Relaxed point defects in Sc2Si2O7 (Fd-3m)

Each is one defect in a periodic cell, named by the atoms that it adds and removes. Nearby atoms may have rearranged, and its site needn't be the most stable one. Unless it was free, the lattice is the bulk crystal's, which may come from another functional.

One interstitial Mg atom (MgO56Sc16Si16, charge +2), loosely relaxed in r2SCAN:
89
Lattice="0 9.2863 0 -9.2863 0 0 0 0 9.2863" pbc="T T T"
Si -2.345 2.379 0.023
Si -6.906 6.941 0.022
Sc -6.934 2.352 0.091
O -1.171 3.556 0.655
O -5.73 8.115 0.658
O -3.463 5.823 1.141
O -0.614 5.873 1.09
O -3.412 8.672 1.09
O -5.329 1.131 1.164
O -8.123 1.162 1.189
O -1.643 1.242 1.189
O -3.541 3.095 1.22
O -8.154 3.956 1.163
O -6.191 5.744 1.219
O -8.043 7.641 1.189
O -1.109 8.176 1.597
O -5.908 3.376 1.754
Sc -1.97 4.781 2.18
Sc -4.502 7.316 2.182
Si -2.27 0.04 2.307
Mg -4.595 4.69 2.274
Si -9.245 7.015 2.307
Si -4.687 2.188 2.365
Sc -0.023 2.243 2.398
Si -7.097 4.598 2.365
Sc -7.04 9.26 2.394
O -3.485 1.131 3.007
O -8.154 5.8 3.006
O -1.17 6.305 3.408
O -2.978 8.115 3.408
O -1.157 0.687 3.49
O -5.843 1.551 3.522
O -7.735 3.441 3.522
O -1.2 3.49 3.473
O -8.597 8.127 3.49
O -5.794 8.085 3.473
O -4.077 3.376 3.588
O -5.909 5.209 3.587
O -3.542 5.744 3.869
O -8.151 1.135 3.99
Sc -2.413 2.352 4.612
Sc -6.933 6.873 4.612
Si -2.345 6.941 4.584
Si -6.997 2.288 4.676
Sc -0.026 4.57 4.718
Sc -4.72 9.263 4.72
Si -0.019 9.266 4.67
Si -4.687 4.598 4.776
O -1.181 8.105 5.303
O -5.844 3.442 5.413
O -1.645 5.774 5.721
O -3.511 7.641 5.721
O -6.312 1.135 5.829
O -0.707 1.136 5.827
O -3.511 1.162 5.802
O -8.151 2.974 5.829
O -3.486 3.956 5.832
O -8.124 5.774 5.802
O -5.329 5.801 5.832
O -8.149 8.579 5.828
O -1.158 3.473 6.276
O -5.812 8.128 6.276
Sc -2.28 0.038 6.922
Si -2.271 4.656 6.924
Sc -9.244 7.006 6.925
Si -4.629 7.015 6.924
Sc -4.716 2.245 6.99
Si -0.02 2.294 6.983
Sc -7.041 4.565 6.987
Si -6.991 9.266 6.984
O -3.412 5.874 7.578
O -8.15 1.136 7.671
O -5.812 0.689 8.123
O -1.181 1.66 8.144
O -8.598 3.473 8.122
O -2.98 3.555 8.135
O -1.11 5.367 8.073
O -5.73 6.307 8.135
O -7.626 8.105 8.145
O -3.918 8.177 8.074
O -1.125 8.161 8.089
O -5.795 3.491 8.165
O -3.512 1.243 8.61
O -8.043 5.775 8.609
Sc -4.505 4.784 8.935
Sc -9.247 0.041 9.244
Si -4.63 0.04 9.235
Si -9.245 4.656 9.234
Sc -2.264 7.024 9.227

One interstitial Mg atom (MgO56Sc16Si16, atomic moments summing to 1.6 μB), loosely relaxed in r2SCAN:
89
Lattice="0 9.2863 0 -9.2863 0 0 0 0 9.2863" pbc="T T T"
Sc -6.977 2.325 0.029
Si -2.342 2.377 0.023
Si -6.915 6.947 0.016
O -1.158 3.542 0.649
O -5.749 8.132 0.647
O -0.585 5.885 1.078
O -3.4 8.7 1.075
O -5.332 1.129 1.166
O -8.131 1.153 1.204
O -1.634 1.237 1.189
O -3.53 3.054 1.218
O -8.154 3.955 1.167
O -6.226 5.754 1.208
O -3.493 5.773 1.192
O -8.045 7.648 1.188
O -1.093 8.192 1.625
O -5.903 3.379 1.757
Sc -1.973 4.796 2.166
Sc -4.493 7.299 2.162
Si -2.274 0.038 2.308
Mg -4.587 4.688 2.275
Si -9.242 7.015 2.307
Sc -6.974 9.255 2.345
Si -4.684 2.197 2.36
Sc -0.012 2.277 2.383
Si -7.082 4.605 2.359
O -3.489 1.127 3.01
O -8.154 5.797 3.008
O -1.157 6.313 3.422
O -2.972 8.124 3.421
O -1.163 0.695 3.495
O -5.842 1.55 3.52
O -7.731 3.445 3.52
O -1.217 3.476 3.487
O -8.59 8.124 3.497
O -5.806 8.053 3.487
O -4.078 3.374 3.59
O -5.903 5.207 3.583
O -3.53 5.746 3.91
O -8.155 1.139 3.993
Sc -2.368 2.323 4.639
Sc -6.978 6.935 4.635
Si -2.341 6.94 4.586
Si -7.005 2.282 4.683
Sc -0.017 4.588 4.685
Sc -4.695 9.262 4.672
Si -0.018 9.267 4.666
Si -4.683 4.604 4.766
O -1.181 8.104 5.302
O -5.842 3.445 5.414
O -1.634 5.775 5.726
O -3.509 7.648 5.723
O -6.319 1.136 5.827
O -0.71 1.135 5.828
O -3.528 1.156 5.807
O -8.154 2.971 5.826
O -3.489 3.954 5.837
O -8.129 5.76 5.81
O -5.331 5.798 5.834
O -8.15 8.578 5.825
O -1.163 3.468 6.269
O -5.817 8.127 6.267
Sc -2.317 0.003 6.943
Si -2.273 4.657 6.925
Si -4.632 7.015 6.919
Sc -4.683 2.297 6.993
Si -0.019 2.298 6.983
Sc -6.975 4.612 6.991
Sc -9.278 6.97 6.954
Si -6.989 9.267 6.984
O -3.399 5.889 7.55
O -8.151 1.138 7.671
O -5.818 0.697 8.124
O -1.18 1.661 8.147
O -8.59 3.467 8.126
O -2.974 3.541 8.125
O -1.094 5.338 8.058
O -5.749 6.317 8.118
O -7.623 8.106 8.142
O -3.949 8.194 8.055
O -1.108 8.179 8.071
O -5.808 3.475 8.198
O -3.511 1.242 8.604
O -8.046 5.776 8.602
Sc -4.495 4.803 8.951
Si -4.63 0.045 9.234
Si -9.242 4.655 9.236
Sc -0.007 0.023 9.281
Sc -2.311 6.99 9.258

One interstitial Mg atom (MgO56Sc16Si16, charge +1, atomic moments summing to 0.8 μB), loosely relaxed in r2SCAN:
89
Lattice="0 9.2863 0 -9.2863 0 0 0 0 9.2863" pbc="T T T"
Si -2.343 2.381 0.022
Si -6.905 6.943 0.022
Sc -6.944 2.342 0.077
O -1.171 3.559 0.659
O -5.727 8.114 0.661
O -3.506 5.779 1.145
O -0.601 5.875 1.087
O -3.412 8.683 1.088
O -5.334 1.126 1.167
O -8.123 1.162 1.197
O -1.64 1.244 1.191
O -3.536 3.073 1.22
O -8.158 3.952 1.166
O -6.212 5.749 1.219
O -8.041 7.645 1.191
O -1.093 8.193 1.615
O -5.918 3.367 1.759
Sc -1.98 4.809 2.185
Sc -4.475 7.304 2.186
Si -2.268 0.04 2.308
Mg -4.603 4.68 2.258
Si -9.245 7.017 2.307
Si -4.685 2.189 2.361
Sc -0.024 2.251 2.393
Si -7.096 4.6 2.361
Sc -7.034 9.26 2.389
O -3.485 1.131 3.009
O -8.153 5.8 3.008
O -1.158 6.315 3.421
O -2.97 8.126 3.42
O -1.157 0.693 3.495
O -5.843 1.55 3.522
O -7.736 3.443 3.522
O -1.21 3.484 3.47
O -8.592 8.128 3.495
O -5.8 8.076 3.469
O -4.08 3.378 3.583
O -5.907 5.206 3.582
O -3.538 5.748 3.882
O -8.15 1.136 3.994
Sc -2.402 2.346 4.622
Sc -6.94 6.883 4.621
Si -2.342 6.943 4.587
Si -6.999 2.287 4.68
Sc -0.031 4.584 4.701
Sc -4.707 9.258 4.704
Si -0.018 9.267 4.673
Si -4.683 4.602 4.77
O -1.18 8.106 5.302
O -5.842 3.445 5.411
O -1.637 5.773 5.719
O -3.512 7.649 5.719
O -6.311 1.136 5.83
O -0.708 1.137 5.828
O -3.518 1.159 5.807
O -8.15 2.975 5.829
O -3.483 3.954 5.826
O -8.126 5.768 5.807
O -5.331 5.803 5.825
O -8.149 8.577 5.828
O -1.156 3.472 6.27
O -5.813 8.13 6.27
Sc -2.29 0.018 6.933
Si -2.272 4.657 6.921
Sc -9.262 6.996 6.937
Si -4.628 7.014 6.921
Sc -4.702 2.27 6.998
Si -0.018 2.294 6.984
Sc -7.017 4.579 6.995
Si -6.991 9.268 6.984
O -3.403 5.883 7.544
O -8.15 1.135 7.672
O -5.814 0.691 8.123
O -1.179 1.663 8.147
O -8.595 3.472 8.122
O -2.967 3.544 8.123
O -1.1 5.352 8.065
O -5.742 6.32 8.123
O -7.622 8.107 8.147
O -3.934 8.186 8.065
O -1.106 8.179 8.084
O -5.814 3.471 8.175
O -3.509 1.24 8.608
O -8.046 5.777 8.606
Sc -4.497 4.791 8.926
Si -4.63 0.04 9.234
Si -9.245 4.656 9.234
Sc -2.286 6.998 9.237
Sc -9.263 0.027 9.263
